Relaxed crystal structures

CsLiSO4 (Pnma), relaxed in r2SCAN:
{"group": "Pnma", "cell": {"a": 8.661, "b": 5.458, "c": 9.562}, "sites": [["Cs", "4c", 0.0034, 0.25, 0.2186], ["Li", "4c", 0.3203, 0.25, 0.9172], ["S", "4c", 0.209, 0.25, 0.5798], ["O", "4c", 0.039, 0.25, 0.5779], ["O", "4c", 0.2647, 0.25, 0.7257], ["O", "8d", 0.2315, 0.5292, 0.0072]]}

Li2MoO4 (Pnma), relaxed in r2SCAN:
{"group": "Pnma", "cell": {"a": 10.763, "b": 6.725, "c": 5.133}, "sites": [["Li", "8d", 0.1648, 0.4973, 0.3344], ["Mo", "4c", 0.4134, 0.25, 0.3348], ["O", "8d", 0.337, 0.0381, 0.2108], ["O", "4c", 0.0727, 0.25, 0.2523], ["O", "4c", 0.1054, 0.75, 0.178]]}

Li2SeO4 (I-42d), relaxed in r2SCAN:
{"group": "I-42d", "cell": {"a": 7.132, "c": 6.385}, "sites": [["Li", "8d", 0.1549, 0.25, 0.125], ["Se", "4b", 0, 0, 0.5], ["O", "16e", 0.3098, 0.4817, 0.1446]]}

Li2WO4 (I-42d), relaxed in PBE0:
{"group": "I-42d", "cell": {"a": 7.169, "c": 6.917}, "sites": [["Li", "8d", 0.1257, 0.25, 0.125], ["W", "4b", 0, 0, 0.5], ["O", "16e", 0.2976, 0.4711, 0.1445]]}
